Relaxed crystal structures

Al6C5 (P-3m1), relaxed in r2SCAN:
{"group": "P-3m1", "cell": {"a": 3.365, "c": 12.586}, "sites": [["C", "1a", 0, 0, 0], ["Al", "2d", "1/3", "2/3", 0.0787], ["C", "2d", "1/3", "2/3", 0.2308], ["Al", "2c", 0, 0, 0.2578], ["Al", "2d", "1/3", "2/3", 0.4001], ["C", "2c", 0, 0, 0.4307]]}

Al6C5 (C2/m), relaxed in r2SCAN:
{"group": "C2/m", "cell": {"a": 5.866, "b": 3.389, "c": 12.286, "beta": 93.01}, "sites": [["Al", "4i", 0.0262, 0, 0.2635], ["Al", "4i", 0.2768, 0, 0.5878], ["Al", "4i", 0.3246, 0, 0.9193], ["C", "2a", 0, 0, 0], ["C", "4i", 0.0642, 0, 0.4397], ["C", "4i", 0.3096, 0, 0.763]]}

AlC8 (P6/mmm), relaxed in r2SCAN:
{"group": "P6/mmm", "cell": {"a": 4.923, "c": 5.696}, "sites": [["Al", "1a", 0, 0, 0], ["C", "6m", 0.1671, 0.3342, 0.5], ["C", "2d", "1/3", "2/3", 0.5]]}

ZrC8 (P6/mmm), relaxed in r2SCAN:
{"group": "P6/mmm", "cell": {"a": 4.997, "c": 4.029}, "sites": [["Zr", "1a", 0, 0, 0], ["C", "6m", 0.1684, 0.3368, 0.5], ["C", "2d", "1/3", "2/3", 0.5]]}

Zr2Al4C5 (R-3m), relaxed in r2SCAN:
{"group": "R-3m", "cell": {"a": 3.342, "c": 41.014}, "sites": [["C", "3a", 0, 0, 0], ["Zr", "6c", 0, 0, 0.3665], ["C", "6c", 0, 0, 0.2662], ["Al", "6c", 0, 0, 0.0891], ["C", "6c", 0, 0, 0.1363], ["Al", "6c", 0, 0, 0.1891]]}

Al3C4 (P63/mmc), relaxed in r2SCAN:
{"group": "P6_3/mmc", "cell": {"a": 3.364, "c": 16.114}, "sites": [["Al", "2b", 0, 0, 0.25], ["Al", "4f", "1/3", "2/3", 0.1219], ["C", "2a", 0, 0, 0], ["C", "2c", "1/3", "2/3", 0.25], ["C", "4e", 0, 0, 0.0839]]}

Zr5Al6C9 (R-3m), relaxed in r2SCAN:
{"group": "R-3m", "cell": {"a": 3.348, "c": 74.806}, "sites": [["Zr", "3a", 0, 0, 0], ["Zr", "6c", 0, 0, 0.298], ["Zr", "6c", 0, 0, 0.1841], ["Al", "6c", 0, 0, 0.3989], ["Al", "6c", 0, 0, 0.0924], ["Al", "6c", 0, 0, 0.4525], ["C", "6c", 0, 0, 0.3519], ["C", "6c", 0, 0, 0.0564], ["C", "6c", 0, 0, 0.4257], ["C", "6c", 0, 0, 0.1284], ["C", "3b", 0, 0, 0.5]]}
